Relaxed structures: Mo2RuTe4

Films of Mo2RuTe4 were cut with (001), (010) or (100) faces. Each has the bulk's composition, and bare surfaces. Indices refer to the conventional cell of the ordered crystal (P-1). The in-plane lattice was held at the bulk's, and all atoms relaxed.

The (001) surface of Mo2RuTe4 (P-1), 14.1 Å film, relaxed in r2SCAN (VASP):
28
Lattice="7.1037 -0.0129 0 -0.5364 7.0909 0 0 0 25.5258" pbc="T T F"
Te 0.757 2.16 6.334
Te 1.719 5.668 7.051
Te 4.451 2.741 7.436
Ru 6.65 4.218 7.433
Te 5.267 6.3 8.268
Mo 1.844 3.387 8.526
Mo 6.701 1.884 8.793
Mo 0.563 5.516 9.529
Mo 5.387 4.008 9.801
Te 1.976 1.089 10.009
Te 2.806 4.664 10.818
Ru 0.597 3.163 10.985
Te 5.472 1.713 11.217
Te 6.42 5.351 11.946
Te 1.301 2.465 13.58
Te 2.25 6.104 14.309
Ru 0.02 4.667 14.541
Te 4.915 3.153 14.708
Te 5.745 6.728 15.517
Mo 2.334 3.809 15.725
Mo 0.055 2.313 15.997
Mo 1.02 5.933 16.733
Mo 5.877 4.43 17
Te 2.454 1.516 17.257
Ru 1.071 3.599 18.092
Te 3.27 5.076 18.089
Te 6.002 2.149 18.475
Te -0.139 5.669 19.191

The (001) surface of Mo2RuTe4 (P-1), 14.1 Å film, relaxed in PBEsol (VASP):
28
Lattice="6.9641 -0.0008 0 -0.514 6.9569 0 0 0 25.5258" pbc="T T F"
Te 0.855 2.074 6.443
Te 1.777 5.604 7.146
Te 4.422 2.667 7.479
Ru 6.592 4.137 7.499
Te 5.176 6.183 8.294
Mo 1.906 3.334 8.618
Mo 6.63 1.816 8.864
Mo 0.587 5.455 9.584
Mo 5.275 3.935 9.836
Te 2.032 1.074 10.101
Te 2.785 4.616 10.921
Ru 0.608 3.113 11.037
Te 5.367 1.655 11.258
Te 6.273 5.316 11.954
Te 1.309 2.367 13.571
Te 2.216 6.028 14.268
Ru 0.01 4.571 14.489
Te 4.797 3.067 14.604
Te 5.551 6.609 15.424
Mo 2.308 3.748 15.69
Mo 0.031 2.229 15.942
Mo 0.953 5.867 16.662
Mo 5.677 4.349 16.907
Te 2.407 1.5 17.232
Ru 0.99 3.546 18.026
Te 3.161 5.016 18.046
Te 5.806 2.079 18.379
Te -0.236 5.609 19.083

The (010) surface of Mo2RuTe4 (P-1), 13.9 Å film, relaxed in r2SCAN (VASP):
28
Lattice="7.2368 0.0012 0 -0.5667 7.0811 0 0 0 25.128" pbc="T T F"
Te 3.994 5.639 6.31
Te 5.586 2.095 6.905
Mo 3.305 0.716 7.333
Te 0.405 6.396 7.477
Te 1.902 2.883 8.11
Ru 5.057 6.952 8.391
Mo 2.722 5.552 8.753
Mo 4.31 2.084 9.307
Ru 1.944 0.682 9.665
Te 5.141 4.76 9.898
Te 6.615 1.229 10.529
Mo 3.718 6.903 10.809
Te 1.388 5.525 11.102
Te 2.929 2.133 11.674
Te 4.386 6.051 13.454
Te 5.927 2.66 14.026
Mo 3.597 1.282 14.319
Te 0.7 6.956 14.599
Te 2.174 3.425 15.23
Ru 5.938 0.421 15.463
Mo 3.005 6.101 15.821
Mo 4.593 2.632 16.375
Ru 2.257 1.232 16.737
Te 5.413 5.301 17.018
Te 6.91 1.789 17.651
Mo 4.577 0.387 17.795
Te 1.729 6.09 18.223
Te 3.321 2.545 18.818

The (010) surface of Mo2RuTe4 (P-1), 13.9 Å film, relaxed in PBEsol (VASP):
28
Lattice="7.0912 0.0018 0 -0.5547 6.942 0 0 0 25.128" pbc="T T F"
Te 4.001 5.511 6.411
Te 5.541 2.12 6.993
Mo 3.276 0.72 7.381
Te 0.428 6.251 7.511
Te 1.845 2.843 8.143
Ru 5.016 6.851 8.474
Mo 2.706 5.427 8.814
Mo 4.24 2.101 9.36
Ru 1.901 0.679 9.702
Te 5.117 4.693 9.98
Te 6.507 1.268 10.628
Mo 3.662 6.79 10.879
Te 1.352 5.395 11.14
Te 2.848 2.154 11.686
Te 4.321 5.87 13.442
Te 5.816 2.63 13.987
Mo 3.507 1.235 14.249
Te 0.661 6.757 14.5
Te 2.052 3.331 15.148
Ru 5.822 0.404 15.426
Mo 2.928 5.923 15.768
Mo 4.462 2.598 16.314
Ru 2.152 1.173 16.654
Te 5.323 5.181 16.985
Te 6.741 1.773 17.617
Mo 4.447 0.362 17.747
Te 1.627 5.904 18.135
Te 3.167 2.513 18.717

The (100) surface of Mo2RuTe4 (P-1), 13.8 Å film, relaxed in r2SCAN (VASP):
28
Lattice="7.1112 -0.0252 0 -0.3527 7.2282 0 0 0 25.0923" pbc="T T F"
Te 4.559 2.446 6.29
Te 5.703 6.104 6.996
Te 1.138 3.233 7.326
Mo 3.449 4.679 7.315
Te 2.174 6.933 8.142
Mo 5.636 3.768 8.422
Ru 3.308 2.326 8.66
Ru 4.471 6.059 9.365
Mo 2.126 4.6 9.609
Te 5.579 1.441 9.837
Te 6.634 5.161 10.653
Mo 4.321 3.689 10.799
Te 2.035 2.263 10.996
Te 3.131 6.068 11.674
Te 5.188 2.906 13.418
Te 6.284 6.71 14.096
Mo 3.998 5.284 14.293
Te 1.685 3.812 14.439
Te 3.092 0.304 15.255
Mo 6.193 4.373 15.483
Ru 3.848 2.914 15.727
Ru 5.011 6.647 16.432
Mo 2.683 5.206 16.671
Te 6.146 2.04 16.95
Mo 4.87 4.295 17.777
Te 0.07 5.765 17.766
Te 2.616 2.869 18.096
Te 3.76 6.527 18.803

The (100) surface of Mo2RuTe4 (P-1), 13.8 Å film, relaxed in PBEsol (VASP):
28
Lattice="6.9759 -0.0029 0 -0.3237 7.0838 0 0 0 25.0923" pbc="T T F"
Te 4.548 2.375 6.405
Te 5.658 6.05 7.089
Te 1.146 3.156 7.387
Mo 3.421 4.609 7.376
Te 2.11 6.822 8.18
Mo 5.598 3.727 8.51
Ru 3.285 2.277 8.744
Ru 4.406 5.991 9.426
Mo 2.075 4.53 9.654
Te 5.557 1.439 9.934
Te 6.532 5.123 10.75
Mo 4.26 3.647 10.878
Te 1.993 2.212 11.057
Te 3.048 6.024 11.689
Te 5.14 2.797 13.404
Te 6.196 6.609 14.035
Mo 3.928 5.174 14.214
Te 1.656 3.698 14.342
Te 2.955 0.299 15.158
Mo 6.113 4.291 15.438
Ru 3.782 2.83 15.667
Ru 4.903 6.544 16.348
Mo 2.591 5.094 16.582
Te 6.078 1.999 16.912
Mo 4.768 4.212 17.716
Te 0.067 5.668 17.705
Te 2.53 2.771 18.003
Te 3.64 6.446 18.687
